Relaxed structures from a DFT study of one added water molecule (whole or as two hydroxyls) in amorphous In-Ga-Zn oxide (In:Ga:Zn = 2:1:3)

They can include metastable forms and reference structures, such as a clean host or a free molecule. Learned potentials proposed many of the starting structures, and made any amorphous part.

A periodic cell (Ga12H2In24O91Zn36), relaxed in r2SCAN:
165
Lattice="12.5601 0 0 0 12.5601 0 0 0 12.5601" pbc="T T T"
O 3.15 0.609 0.06
O 0.035 1.345 0.177
In 8.771 2.692 0.336
Zn 10.916 5.227 0.333
H 5.284 7.417 0.344
O 0.95 11.064 0.336
In 9.218 9.761 0.447
O 5.594 2.246 0.503
O 8.998 4.912 0.497
O 4.415 7.109 0.627
Ga 6.126 0.498 0.678
Zn 3.098 8.474 0.932
O 7.868 0.775 1.04
In 3.494 2.55 1.073
O 10.292 11.647 1.07
Zn 12.342 7.877 1.157
O 7.119 9.922 1.154
O 6.905 6.537 1.324
In 3.077 11.366 1.284
O 10.343 1.72 1.366
O 1.354 3.265 1.448
O 3.65 4.715 1.629
O 11.973 6.024 1.654
In 1.599 5.402 1.843
Zn 12.18 11.21 1.802
O 5.255 11.924 1.827
O 1.655 7.559 1.884
Ga 9.189 0.252 2.204
Ga 7.88 5.192 2.182
Zn 7.473 8.159 2.236
In 12.387 2.086 2.259
O 8.047 3.323 2.32
Zn 4.999 5.998 2.26
O 9.338 8.811 2.302
O 12.254 9.359 2.482
O 3.391 9.594 2.678
Ga 6.461 10.819 2.824
O 2.605 12.557 2.857
O 12.278 0.138 2.999
O 4.416 2.292 3.035
Zn 6.237 3.03 3.137
O 9.052 6.112 3.214
Zn 10.969 5.661 3.271
O 8.096 11.588 3.312
O 11.406 3.698 3.431
Zn 4.344 0.39 3.499
O 6.278 4.981 3.475
Ga 10.737 8.888 3.469
In 1.553 9.043 3.549
Zn 9.505 3.062 3.74
O 6.497 9.145 3.71
O 9.482 1.079 3.88
Zn 3.005 3.286 3.969
O 1.768 4.879 3.951
O 4.29 6.847 3.985
Zn 4.581 8.812 4.067
O 1.338 2.156 4.16
O 11.134 7.319 4.341
Zn 10.885 12.378 4.324
O 5.61 11.864 4.402
O 10.63 10.425 4.51
In 1.346 0.045 4.552
Zn 8.74 10.282 4.743
O 7.055 2.421 4.821
O 1.07 10.578 4.773
Zn 2.617 6.298 4.882
In 7.421 0.343 5.081
In 0.28 3.689 5.096
In 8.709 6.453 5.204
O 9.295 4.312 5.337
In 5.394 5.571 5.308
O 1.682 7.915 5.351
O 4.095 3.701 5.646
O 8.776 8.547 5.685
Zn 12.381 7.428 5.809
O 11.993 12.457 5.905
O 2.943 0.205 5.986
O 4.648 9.345 6.005
Zn 12.165 10.489 6.02
O 6.809 6.809 6.132
Zn 5.662 2.691 6.201
O 12.426 5.527 6.245
O 7.623 11.03 6.176
Zn 4.769 11.765 6.193
Zn 8.348 2.866 6.285
In 6.737 8.979 6.309
O 11.512 2.783 6.489
O 8.821 0.984 6.621
Zn 2.98 2.092 6.602
O 5.886 0.906 6.699
Zn 10.708 1.047 6.729
O 3.361 6.29 6.787
O 1.512 3.344 6.928
O 11.664 8.851 6.952
In 10.623 4.577 7.093
In 3.029 8.484 7.144
O 6.101 4.428 7.286
O 9.434 6.312 7.25
Zn 9.848 8.284 7.324
Zn 4.283 4.724 7.74
In 1.416 5.346 7.748
O 1.767 10.074 7.693
Zn 8.303 11.923 7.758
O 8.801 3.594 8.063
In 2.508 12.023 8.131
O 4.674 11.566 8.188
In 7.767 5.453 8.332
O 7.103 9.355 8.349
O 0.55 0.234 8.433
O 3.337 1.465 8.371
In 0.239 2.378 8.365
Zn 0.36 8.989 8.456
O 10.154 11.396 8.45
Zn 5.539 0.82 8.594
O 1.175 7.194 8.688
O 10.81 1.543 8.832
O 11.997 4.431 8.807
O 2.942 4.524 9.017
Zn 5.417 10.047 9.001
O 3.875 8.778 9.104
O 7.554 0.422 9.207
Ga 11.513 12.426 9.227
O 9.475 8.458 9.256
In 8.863 2.071 9.535
O 6.787 6.727 9.676
Ga 10.109 10.123 9.745
Zn 3.162 2.705 9.856
H 3.318 5.611 9.925
O 11.904 9.686 9.922
Ga 7.639 8.47 9.965
O 9.186 5.46 10.1
Zn 4.96 7.444 10.067
O 5.106 1.877 10.22
Ga 10.932 4.896 10.241
O 1.17 2.161 10.276
O 2.725 11.72 10.307
O 3.451 6.38 10.6
Zn 3.011 9.767 10.613
O 6.011 9.069 10.741
In 1.26 6.848 10.759
Zn 4.293 0.219 11.008
O 11.687 6.423 11.036
Zn 10.271 7.635 10.967
O 11.824 12.015 11.023
Zn 7.935 12.251 10.995
O 7.746 3.056 11.079
O 8.903 10.562 11.066
O 9.449 1.039 11.362
Ga 5.907 3.052 11.387
In 1.31 0.275 11.459
O 1.509 8.773 11.464
Ga 0.041 9.952 11.639
O 3.176 3.369 11.72
O 11.303 3.761 11.669
O 5.779 4.856 11.653
In 7.646 5.864 11.682
O 8.475 7.884 11.678
O 6.054 12.055 11.662
In 0.874 3.415 11.912
Zn 3.849 5.226 12.198
O 1.443 5.44 12.242
Zn 5.806 10.123 12.326
Ga 10.91 0.553 12.395
O 11.223 8.931 12.44
O 3.844 9.988 12.441

A periodic cell (Ga12H2In24O91Zn36), relaxed in HSE06:
165
Lattice="12.5601 0 0 0 12.5601 0 0 0 12.5601" pbc="T T T"
O 3.139 0.608 0.077
O 0.037 1.343 0.179
In 8.789 2.702 0.333
Zn 10.927 5.252 0.313
O 0.95 11.063 0.333
H 5.326 7.385 0.38
O 5.583 2.233 0.501
O 9.003 4.915 0.486
In 9.23 9.789 0.458
O 4.441 7.101 0.624
Ga 6.136 0.495 0.678
O 7.874 0.788 1.034
Zn 3.135 8.461 0.965
In 3.491 2.557 1.066
O 7.136 9.945 1.143
O 10.299 11.664 1.081
Zn 12.352 7.88 1.165
O 6.922 6.546 1.318
In 3.082 11.361 1.283
O 10.35 1.733 1.353
O 1.349 3.255 1.454
O 3.628 4.714 1.612
O 11.975 6.027 1.661
In 1.589 5.397 1.843
Zn 12.192 11.216 1.808
O 5.267 11.928 1.83
O 1.662 7.552 1.884
Ga 9.188 0.272 2.201
Ga 7.89 5.196 2.169
Zn 4.986 5.976 2.249
Zn 7.478 8.177 2.216
In 12.38 2.091 2.256
O 8.068 3.328 2.305
O 9.348 8.813 2.289
O 12.257 9.357 2.489
O 3.389 9.579 2.688
Ga 6.471 10.832 2.822
O 2.609 12.511 2.871
O 12.298 0.157 2.995
O 4.409 2.298 3.02
Zn 6.256 3.007 3.115
O 9.055 6.091 3.224
Zn 10.975 5.66 3.27
O 8.089 11.614 3.323
O 11.432 3.69 3.441
O 6.276 4.954 3.422
Zn 4.345 0.396 3.477
Ga 10.735 8.889 3.466
In 1.554 9.051 3.544
Zn 9.524 3.067 3.728
O 6.492 9.162 3.686
O 9.509 1.086 3.861
O 1.762 4.883 3.949
Zn 3.008 3.298 3.971
O 4.301 6.812 3.994
Zn 4.593 8.783 4.069
O 1.366 2.153 4.207
O 11.116 7.322 4.347
Zn 10.901 12.379 4.311
O 5.607 11.889 4.411
O 10.618 10.426 4.495
In 1.35 0.041 4.555
O 7.053 2.414 4.817
Zn 8.737 10.295 4.758
O 1.058 10.583 4.756
Zn 2.621 6.298 4.894
In 7.406 0.343 5.088
In 0.293 3.684 5.11
In 8.735 6.463 5.203
O 9.31 4.313 5.339
In 5.448 5.541 5.252
O 1.678 7.926 5.324
O 4.107 3.739 5.645
O 8.779 8.55 5.694
Zn 12.388 7.42 5.798
O 11.99 12.453 5.898
O 2.921 0.2 6.007
O 6.816 6.82 6.03
O 4.658 9.29 6.005
Zn 12.157 10.483 6.005
Zn 5.669 2.718 6.2
O 7.611 11.03 6.183
Zn 4.762 11.831 6.202
Zn 8.372 2.855 6.27
O 12.427 5.52 6.255
In 6.74 8.964 6.296
O 11.519 2.794 6.496
O 8.839 0.97 6.582
Zn 2.938 2.082 6.625
O 5.891 0.938 6.715
Zn 10.728 1.054 6.734
O 3.269 6.32 6.821
O 11.669 8.843 6.95
O 1.499 3.353 6.959
In 10.623 4.577 7.089
In 3.033 8.502 7.133
O 6.105 4.47 7.265
O 9.415 6.296 7.255
Zn 9.853 8.273 7.33
Zn 4.264 4.775 7.685
O 1.772 10.064 7.713
Zn 8.323 11.948 7.745
In 1.404 5.355 7.77
O 8.795 3.571 8.061
In 2.501 12.021 8.149
O 4.665 11.565 8.186
O 7.073 9.297 8.329
O 0.549 0.25 8.428
O 3.34 1.455 8.382
In 0.226 2.39 8.385
In 7.775 5.419 8.35
Zn 0.353 8.973 8.466
O 10.158 11.408 8.466
Zn 5.529 0.823 8.603
O 1.091 7.155 8.748
O 10.81 1.541 8.832
O 11.965 4.428 8.809
O 2.957 4.535 9.003
Zn 5.404 10.023 8.968
O 3.859 8.77 9.106
O 7.568 0.431 9.204
Ga 11.523 12.432 9.233
O 9.462 8.475 9.258
In 8.871 2.068 9.541
O 6.776 6.698 9.666
Zn 3.158 2.726 9.846
Ga 10.099 10.135 9.752
H 3.305 5.613 9.926
Ga 7.621 8.434 9.946
O 11.889 9.693 9.928
O 9.164 5.419 10.099
Zn 4.946 7.441 10.072
O 5.098 1.882 10.231
Ga 10.918 4.893 10.248
O 1.164 2.164 10.284
O 2.716 11.725 10.319
O 3.435 6.37 10.607
Zn 2.999 9.765 10.626
O 6.01 9.061 10.728
In 1.238 6.841 10.792
Zn 4.285 0.231 11.027
Zn 10.27 7.67 10.975
O 11.84 12.026 11.022
Zn 7.943 12.259 10.993
O 7.751 3.02 11.09
O 11.646 6.414 11.074
O 8.926 10.579 11.09
O 9.465 1.042 11.358
Ga 5.92 3.039 11.394
In 1.312 0.279 11.471
O 1.487 8.772 11.454
Ga 0.034 9.959 11.637
O 3.159 3.364 11.726
O 11.311 3.762 11.667
O 5.803 4.84 11.661
In 7.652 5.866 11.684
O 8.46 7.873 11.655
O 6.056 12.061 11.664
In 0.869 3.406 11.921
Zn 3.863 5.211 12.186
O 1.409 5.427 12.247
Zn 5.816 10.124 12.308
Ga 10.915 0.558 12.394
O 11.221 8.944 12.446
O 3.845 9.985 12.456

A periodic cell (Ga12H2In24O91Zn36), relaxed in r2SCAN:
165
Lattice="12.5601 0 0 0 12.5601 0 0 0 12.5601" pbc="T T T"
O 3.113 0.565 0.039
O 12.483 1.406 0.253
O 0.896 11.048 0.306
O 5.641 2.285 0.402
In 8.445 2.664 0.402
Zn 2.889 8.287 0.379
In 9.186 9.78 0.395
O 8.535 4.941 0.472
Zn 10.435 5.194 0.461
Ga 6.033 0.502 0.651
H 6.393 6.811 0.686
In 3.472 2.506 1.021
O 7.759 0.738 1.109
Zn 12.257 7.829 1.055
O 10.227 11.702 1.093
O 7.063 9.946 1.215
In 3.068 11.271 1.273
O 10.19 1.813 1.382
O 1.413 3.25 1.401
O 3.698 4.907 1.41
O 11.831 5.973 1.479
In 1.586 5.403 1.692
O 1.627 7.535 1.674
Zn 12.107 11.201 1.771
O 5.185 11.936 1.82
O 6.537 6.688 1.852
Ga 9.136 0.285 2.243
In 12.369 2.101 2.303
Ga 7.644 5.198 2.304
O 9.316 8.822 2.271
O 7.9 3.333 2.417
Zn 7.454 8.304 2.423
O 12.224 9.311 2.425
Zn 4.831 5.899 2.556
O 3.378 9.572 2.638
O 2.545 12.556 2.792
O 4.352 2.308 2.942
Ga 6.412 10.899 2.865
O 12.224 0.133 2.969
O 9.009 6.071 3.115
Zn 10.962 5.678 3.202
Zn 6.125 3.033 3.356
O 11.385 3.732 3.386
Ga 10.711 8.906 3.439
In 1.539 9.05 3.443
O 8.058 11.632 3.352
Zn 4.261 0.404 3.47
Zn 9.474 3.097 3.724
O 6.155 4.939 3.723
O 1.75 4.903 3.812
O 6.437 9.258 3.842
O 9.451 1.122 3.912
Zn 2.93 3.262 3.938
O 1.246 2.178 4.1
O 4.231 6.908 4.091
Zn 4.493 8.87 4.085
O 11.032 7.305 4.318
Zn 10.857 12.417 4.326
O 5.559 11.951 4.404
In 1.314 0.056 4.514
O 10.637 10.441 4.477
O 1.058 10.589 4.693
Zn 2.496 6.34 4.81
Zn 8.761 10.377 4.773
O 7.04 2.478 4.973
In 7.37 0.405 5.144
In 0.245 3.759 5.069
In 8.796 6.493 5.118
O 1.586 7.947 5.245
O 9.351 4.359 5.33
O 4.095 3.576 5.504
In 5.149 5.575 5.592
O 8.738 8.585 5.612
Zn 12.326 7.461 5.786
O 11.991 12.482 5.875
O 2.898 0.251 5.968
O 4.6 9.38 6.036
Zn 12.2 10.514 5.986
O 6.852 6.726 6.149
O 12.435 5.581 6.232
In 6.703 9.007 6.206
O 7.624 11.104 6.175
Zn 4.667 11.784 6.183
Zn 8.438 2.914 6.297
Zn 5.657 2.781 6.387
Zn 3.031 2.186 6.526
O 11.531 2.823 6.49
O 5.781 0.935 6.715
O 8.842 1.042 6.653
O 3.364 6.323 6.695
Zn 10.747 1.086 6.764
O 1.537 3.473 6.799
O 11.664 8.903 6.929
In 10.672 4.627 7.154
O 9.521 6.401 7.169
In 3.014 8.449 7.208
Zn 9.829 8.389 7.266
O 5.857 4.494 7.465
In 1.586 5.395 7.642
O 1.788 10.09 7.699
Zn 8.37 11.945 7.751
In 7.657 5.665 7.94
O 8.72 3.772 8.068
In 2.386 12.076 8.106
O 7.101 9.395 8.217
O 4.574 11.599 8.203
O 2.73 1.637 8.325
In 0.395 2.383 8.309
O 0.412 0.248 8.416
O 10.146 11.464 8.449
O 1.361 7.314 8.524
Zn 0.337 9.024 8.461
Zn 5.726 0.652 8.591
O 12.088 4.407 8.803
O 10.763 1.688 8.851
Zn 4.608 4.867 8.868
Zn 5.39 10.031 8.898
O 7.61 0.484 9.197
O 9.514 8.582 9.19
O 3.948 8.674 9.16
Ga 11.408 0.006 9.284
O 2.768 4.784 9.299
In 8.832 2.214 9.536
O 6.899 6.809 9.488
Zn 2.957 2.768 9.841
Ga 7.686 8.546 9.833
Ga 10.148 10.21 9.779
O 11.969 9.907 9.887
O 4.934 1.692 10.002
O 9.385 5.644 10.139
Ga 11.126 5.04 10.234
O 2.587 11.715 10.28
O 1.081 2.18 10.405
Zn 5.074 7.601 10.527
Zn 2.979 9.786 10.477
In 1.504 6.76 10.574
O 6.15 9.316 10.63
O 5.465 4.752 10.651
O 11.906 6.642 10.712
Zn 4.193 0.113 10.937
Zn 10.234 7.546 10.872
O 7.523 3.176 11.036
Zn 7.884 12.311 10.992
In 7.533 5.387 11.115
O 9.005 10.767 11.091
O 11.692 12.21 11.068
Ga 5.539 2.953 11.197
O 9.284 1.221 11.417
O 1.497 8.756 11.355
In 1.209 0.266 11.518
O 3.514 7.013 11.52
O 3.543 3.253 11.641
O 8.545 8.138 11.616
Ga 0.051 9.883 11.621
O 6 12.081 11.639
O 11.117 3.926 11.72
In 0.558 3.379 11.979
Zn 3.678 5.161 11.951
H 7.227 7.57 12.02
O 1.47 5.264 12.065
O 6.405 6.958 12.086
Zn 5.809 10.127 12.327
Ga 10.758 0.65 12.432
O 11.2 8.947 12.396
O 3.841 9.928 12.375

A periodic cell (Ga12H2In24O91Zn36), relaxed in HSE06:
165
Lattice="12.5601 0 0 0 12.5601 0 0 0 12.5601" pbc="T T T"
O 3.098 0.561 0.063
O 12.489 1.405 0.278
O 0.883 11.036 0.3
O 5.633 2.274 0.381
In 8.427 2.671 0.409
Zn 10.432 5.149 0.436
H 6.357 6.798 0.431
Zn 2.876 8.295 0.404
O 8.537 4.904 0.467
In 9.213 9.863 0.469
Ga 6.035 0.5 0.65
In 3.485 2.517 1.013
O 7.755 0.75 1.108
Zn 12.243 7.809 1.06
O 10.234 11.737 1.122
O 7.08 9.986 1.215
In 3.084 11.265 1.281
O 10.18 1.839 1.371
O 1.429 3.242 1.413
O 3.7 4.903 1.415
O 11.816 5.955 1.463
In 1.601 5.399 1.686
O 1.605 7.522 1.682
Zn 12.125 11.217 1.781
O 5.189 11.945 1.827
O 6.565 6.678 1.857
Ga 9.131 0.33 2.25
In 12.38 2.111 2.319
Ga 7.651 5.214 2.279
O 9.293 8.83 2.287
O 7.885 3.346 2.417
Zn 7.407 8.309 2.38
O 12.203 9.309 2.416
Zn 4.871 5.915 2.527
O 3.34 9.551 2.625
O 2.544 12.5 2.818
O 4.343 2.307 2.925
Ga 6.416 10.922 2.874
O 12.233 0.15 2.973
O 9.033 6.014 3.133
Zn 10.983 5.674 3.194
Zn 6.126 3.038 3.356
O 11.396 3.721 3.404
Ga 10.699 8.904 3.44
In 1.511 9.053 3.441
O 8.049 11.667 3.364
Zn 4.255 0.412 3.457
Zn 9.463 3.122 3.727
O 6.125 4.925 3.739
O 1.723 4.9 3.804
O 6.413 9.28 3.827
O 9.469 1.142 3.907
Zn 2.917 3.269 3.918
O 1.242 2.169 4.121
O 4.209 6.894 4.067
Zn 4.47 8.852 4.077
O 11.022 7.308 4.316
Zn 10.858 12.42 4.315
O 5.552 11.972 4.416
In 1.305 0.044 4.521
O 10.615 10.441 4.466
O 1.019 10.586 4.683
Zn 2.478 6.347 4.791
Zn 8.743 10.377 4.768
O 7.044 2.462 4.973
In 0.242 3.75 5.084
In 8.807 6.495 5.107
In 7.361 0.403 5.159
O 1.557 7.945 5.215
O 9.338 4.362 5.363
O 4.054 3.559 5.503
In 5.126 5.576 5.555
O 8.727 8.577 5.611
Zn 12.316 7.458 5.786
O 11.974 12.477 5.871
O 2.864 0.243 5.984
O 4.593 9.299 6.039
Zn 12.153 10.507 5.965
O 6.847 6.712 6.095
O 12.428 5.577 6.24
In 6.686 8.988 6.154
O 7.625 11.109 6.178
Zn 4.656 11.858 6.196
Zn 5.633 2.784 6.34
Zn 8.439 2.908 6.315
Zn 2.984 2.184 6.529
O 11.52 2.838 6.499
O 8.85 1.042 6.642
O 5.787 0.952 6.734
O 3.345 6.317 6.682
Zn 10.759 1.098 6.769
O 1.506 3.476 6.824
O 11.65 8.9 6.945
In 10.665 4.633 7.158
O 9.502 6.398 7.176
In 3.03 8.428 7.248
Zn 9.815 8.379 7.285
O 5.831 4.504 7.413
In 1.579 5.4 7.637
O 1.825 10.074 7.747
Zn 8.392 11.968 7.742
In 7.613 5.647 7.855
O 8.706 3.79 8.103
In 2.371 12.079 8.124
O 7.062 9.343 8.154
O 4.564 11.595 8.202
O 2.714 1.629 8.33
In 0.382 2.392 8.328
O 0.396 0.263 8.406
O 1.382 7.311 8.529
Zn 0.341 9.027 8.464
O 10.14 11.469 8.491
Zn 5.726 0.641 8.603
O 12.061 4.401 8.798
Zn 4.591 4.865 8.835
O 10.748 1.693 8.853
Zn 5.371 10.001 8.859
O 7.618 0.487 9.201
O 9.486 8.606 9.237
O 3.961 8.65 9.2
Ga 11.406 0.023 9.294
O 2.752 4.779 9.282
O 6.975 6.762 9.447
In 8.83 2.213 9.544
Ga 7.647 8.513 9.738
Zn 2.942 2.768 9.84
Ga 10.146 10.23 9.826
O 11.96 9.9 9.907
O 4.918 1.672 10.008
Ga 11.179 5.051 10.259
O 9.455 5.697 10.315
O 2.571 11.719 10.295
O 1.077 2.167 10.419
Zn 2.97 9.787 10.487
O 5.458 4.71 10.585
In 1.536 6.757 10.58
Zn 5.095 7.621 10.638
O 6.196 9.322 10.602
O 11.967 6.656 10.688
Zn 10.269 7.548 10.866
Zn 4.176 0.115 10.96
O 7.52 3.165 11.032
Zn 7.895 12.317 10.996
In 7.525 5.349 11.088
O 11.69 12.241 11.073
Ga 5.532 2.939 11.178
O 9.033 10.786 11.152
O 9.284 1.238 11.421
O 1.5 8.75 11.368
In 1.2 0.259 11.541
O 3.542 3.249 11.641
O 3.499 7.012 11.552
Ga 0.048 9.856 11.633
O 6.002 12.084 11.643
O 11.18 3.912 11.714
O 8.556 8.2 11.678
In 0.597 3.367 11.995
Zn 3.697 5.156 11.959
O 6.43 6.881 11.992
H 7.755 7.693 11.998
O 1.483 5.253 12.07
Zn 5.838 10.134 12.305
Ga 10.76 0.684 12.438
O 11.174 8.928 12.385
O 3.859 9.929 12.385
